Relaxed structures from a DFT study of an N vacancy in a stack of amorphous HfO2 and amorphous SiO2 between TiN(001) electrodes with 1.7 more O per nm²

They can include metastable forms and reference structures, such as a clean host or a free molecule. Learned potentials proposed many of the starting structures, and made any amorphous part.

A periodic cell (Hf35N64O122Si24Ti65), relaxed in r2SCAN:
310
Lattice="10.79 0 0 0 10.79 0 -0.2897 2.055 31.5144" pbc="T T T"
N 10.562 1.127 0.001
N 5.533 4.411 0.042
N 3.053 6.074 -0.002
N 0.561 7.719 0.016
N 8.859 9.405 0.043
N 2.238 10.213 0.038
N 6.382 0.283 0.054
N 3.928 1.935 0.067
N 8.051 2.732 0.115
N 9.701 5.272 0.074
Ti 0.99 5.687 0.148
N 7.181 6.879 0.079
N 4.681 8.551 0.066
Ti 4.308 10.622 0.091
Ti 5.96 2.325 0.173
Ti 3.471 4.008 0.152
Ti 5.124 6.491 0.151
Ti 2.644 8.137 0.151
Ti 6.418 0.278 2.145
N 8.468 0.684 2.101
Ti 10.531 1.084 2.079
N 1.81 1.51 2.083
N 5.973 2.34 2.147
Ti 8.082 2.757 2.136
N 10.124 3.172 2.091
Ti 1.385 3.523 2.124
N 3.474 3.998 2.136
Ti 5.583 4.418 2.112
N 7.621 4.819 2.112
Ti 9.651 5.247 2.128
N 0.975 5.662 2.11
Ti 3.071 6.06 2.149
N 5.142 6.489 2.136
Ti 7.229 6.892 2.138
N 9.277 7.324 2.093
Ti 0.522 7.776 2.14
N 2.63 8.154 2.119
N 6.802 8.982 2.099
Ti 8.88 9.398 2.114
N 0.147 9.822 2.075
Ti 2.19 10.275 2.117
N 4.307 10.638 2.121
Ti 3.87 1.927 2.151
Ti 4.735 8.56 2.153
N 10.535 1.096 4.237
Ti 5.982 2.258 4.241
N 1.382 3.58 4.237
Ti 3.387 3.981 4.234
N 9.699 5.245 4.228
Ti 0.982 5.673 4.214
Ti 5.115 6.564 4.233
N 7.214 6.911 4.249
N 0.561 7.749 4.232
Ti 2.636 8.146 4.239
N 4.727 8.576 4.249
Ti 6.812 8.987 4.236
N 8.876 9.403 4.224
Ti 4.293 10.648 4.248
N 6.391 11.042 4.247
Ti 8.463 0.697 4.299
Ti 1.823 1.502 4.298
N 3.883 1.921 4.263
N 8.049 2.752 4.251
Ti 10.108 3.158 4.279
Ti 7.701 4.841 4.269
N 3.054 6.073 4.254
Ti 9.271 7.322 4.274
Ti 0.156 9.822 4.253
N 2.221 10.23 4.263
N 5.953 2.337 6.339
N 3.464 4.008 6.32
Ti 9.677 5.255 6.325
N 5.141 6.483 6.321
Ti 0.578 7.759 6.327
N 2.654 8.153 6.347
Ti 4.741 8.542 6.336
Ti 8.894 9.382 6.332
Ti 6.393 11.053 6.349
N 8.454 0.683 6.381
Ti 10.528 1.075 6.376
N 1.806 1.514 6.385
Ti 3.879 1.949 6.4
Ti 8.009 2.767 6.368
N 10.101 3.168 6.396
Ti 1.389 3.589 6.351
Ti 5.541 4.416 6.383
N 7.612 4.823 6.359
N 0.975 5.669 6.356
Ti 3.086 6.076 6.378
Ti 7.194 6.885 6.369
N 9.285 7.316 6.381
N 6.811 8.981 6.398
N 0.156 9.814 6.381
Ti 2.214 10.23 6.417
N 4.309 10.635 6.379
Ti 8.432 0.637 8.439
Ti 1.747 1.558 8.441
Ti 5.941 2.337 8.409
Ti 10.113 3.22 8.44
Ti 3.425 4.022 8.366
N 5.524 4.418 8.379
Ti 7.625 4.779 8.437
N 9.7 5.237 8.418
Ti 0.91 5.689 8.439
Ti 5.17 6.51 8.383
N 0.576 7.745 8.435
Ti 2.666 8.158 8.419
N 4.766 8.584 8.416
N 8.894 9.387 8.411
Ti 4.369 10.566 8.385
N 3.857 1.917 8.535
N 1.345 3.62 8.462
N 3.068 6.081 8.524
N 7.226 6.894 8.535
Ti 9.338 7.308 8.46
Ti 6.832 9.048 8.542
Ti 0.125 9.753 8.467
N 6.373 11.037 8.478
N 10.53 1.093 8.557
N 8.021 2.741 8.594
N 2.264 10.226 8.709
O 2.902 8.068 10.445
O 8.513 0.686 10.487
O 5.839 2.469 10.466
O 7.582 4.762 10.491
O 5.194 6.453 10.524
O 9.233 7.108 10.533
O 0.193 9.89 10.484
O 1.671 1.908 10.597
O 3.129 4.021 10.564
O 1.016 5.807 10.561
O 7.148 8.896 10.597
Hf 3.861 2.099 10.686
O 10.086 3.041 10.681
Hf 3.268 6.109 10.684
Hf 7.183 6.781 10.729
Hf 7.774 2.763 10.921
Hf 2.158 9.793 11.038
Hf 10.593 0.997 11.089
O 3.964 10.84 11.214
Hf 1.029 3.937 11.383
Hf 10.484 7.064 12.026
Hf 7.907 10.137 12.027
O 1.38 8.184 12.39
O 6.818 1.135 12.475
O 1.315 11.094 12.499
O 10.492 5.041 12.62
O 2.635 5.511 12.62
O 9.434 1.09 12.721
O 3.876 2.153 12.738
O 9.368 8.805 12.74
O 7.972 3.472 12.841
O 7.153 6.66 12.836
O 6.108 9.509 12.931
O 5.095 4.479 13.153
Hf 4.925 11.19 13.193
O 1.401 3.146 13.436
Hf 6.85 4.839 13.813
Hf 2.31 7.171 13.841
O 4.164 7.712 13.843
Hf 3.388 3.917 13.966
Hf 8.051 1.751 14.091
O 10.502 6.977 14.181
Hf 6.126 7.914 14.176
Hf 1.83 1.059 14.299
O 3.349 10.381 14.271
O 8.218 10.405 14.401
Hf 10.646 4.735 14.611
Hf 9.816 8.985 14.751
O 5.95 11.638 14.938
O 9.674 2.942 15.048
O 1.801 5.484 15.032
O 0.204 10.729 15
O 3.512 2.098 15.087
O 6.772 3.239 15.175
O 6.068 6.168 15.224
O 1.735 8.386 15.388
O 8.556 5.199 15.477
O 8.002 8.121 15.466
O 4.209 4.265 15.818
O 5.524 9.091 15.779
Hf 3.535 9.219 16.096
O 8.192 1.46 16.232
O 1.267 2.026 16.218
Hf 5.109 2.298 16.263
Hf 7.131 10.326 16.262
O 3.482 7.051 16.516
Hf 10.25 1.124 16.555
O -0.044 5.321 16.74
O 10.32 7.904 16.693
Hf 8.215 3.513 16.762
Hf 1.404 6.817 16.81
Hf 5.007 5.74 16.864
Hf 8.626 6.725 16.898
O 9.182 10.11 16.938
O 3.131 10.885 16.958
O 6.227 3.916 17.516
O 6.087 11.608 17.529
O 9.872 2.786 17.73
O 6.726 6.789 17.701
Hf 2.237 1.59 17.98
O 4.095 2.562 18.107
O 0.505 11.075 18.117
O 1.476 8.468 18.185
O 6.987 9.36 18.158
O 8.67 4.981 18.258
Hf 10.308 9.225 18.399
O 4.139 9.001 18.522
Hf 0.065 4.309 18.591
O 1.605 5.797 18.622
O 4.472 6.236 18.761
O 9.137 7.472 18.982
O 1.492 3.121 19.07
Hf 5.742 7.955 19.064
O 7.531 2.139 19.193
Hf 5.812 3.09 19.314
Hf 7.03 11.008 19.339
Hf 2.525 9.191 19.712
O 9.003 10.343 19.919
O 2.725 11.332 19.872
Hf 2.944 5.746 20.106
Hf 8.411 5.941 20.12
O 5.323 12.024 20.146
O 0.453 9.314 20.381
O 10.153 4.788 20.544
O 7.033 4.335 20.556
O 4.575 4.497 20.623
O 6.306 6.69 20.627
O 6.3 9.398 20.616
O 3.07 7.599 20.697
Si 3.916 11.715 20.899
Si 10.014 10.045 21.181
Si 5.878 5.248 21.28
O 1.718 5.145 21.565
O 4.134 10.267 21.638
O 3.734 2.152 21.933
O 10.567 11.343 21.932
Si 0.294 4.543 21.951
O 8.413 6.246 22.039
Si 5.681 9.828 22.045
O 0.401 2.976 22.295
O 9.299 9.081 22.273
O 6.526 11.139 22.516
O 5.745 5.201 22.871
Si 0.446 1.547 23.008
O 5.64 8.746 23.228
O 10.362 5.183 23.251
O 1.976 11.887 23.338
Si 3.362 1.895 23.521
O 6.568 2.802 23.505
Si 8.926 5.897 23.518
O 0.651 8.484 23.61
Si 9.823 8.66 23.764
Si 6.228 12.049 23.85
O 3.194 9.212 24.037
Si 6.407 4.319 24.08
O 4.624 11.862 24.132
O 7.87 4.965 24.338
O 9.134 7.303 24.283
O 10.495 12.215 24.436
O 3.182 3.192 24.46
Si 4.62 8.573 24.475
Si 1.763 8.898 24.72
O 4.338 7.013 24.792
O 9.543 9.82 24.844
O 7.093 11.487 25.05
O 5.404 4.268 25.355
Si -0.22 10.929 25.449
O 1.243 10.222 25.467
Si 3.855 3.923 25.766
O 1.965 7.669 25.761
O 5.146 9.201 25.872
Si 3.299 6.796 26.045
O 2.973 5.242 26.062
Si 7.164 11.583 26.676
O 10.251 11.368 26.935
O 7.873 2.211 26.971
O 3.767 3.134 27.158
O 7.872 10.208 27.153
O 5.629 11.729 27.191
O 4.01 7.376 27.39
Si 4.922 8.73 27.438
O 8.202 4.812 27.599
O 8.669 7.499 27.62
O 1.702 12.456 27.635
O 10.18 3.023 27.834
Si 8.579 3.271 27.986
Si 0.122 12.378 28.026
Si 7.909 8.885 28.118
O 6.32 8.475 28.162
O 4.164 9.896 28.291
Si 2.833 2.559 28.371
Si 8.525 6.125 28.538
Si 5 11.28 28.615
O 3.929 12.398 29.207
O 2.098 3.527 29.409
O 9.793 5.639 29.447
O 8.09 2.914 29.48
O 8.669 9.294 29.478
O -0.085 11.806 29.496
O 7.333 6.501 29.571
O 6.235 11.06 29.588
Ti 8.14 2.767 31.3
Ti 1.608 3.575 31.28
Ti 9.893 5.268 31.268
Ti 8.95 9.352 31.289
Ti -0.135 11.844 31.34
Ti 7.306 6.843 31.39
Ti 6.497 11.06 31.449
N 1.127 5.638 31.504
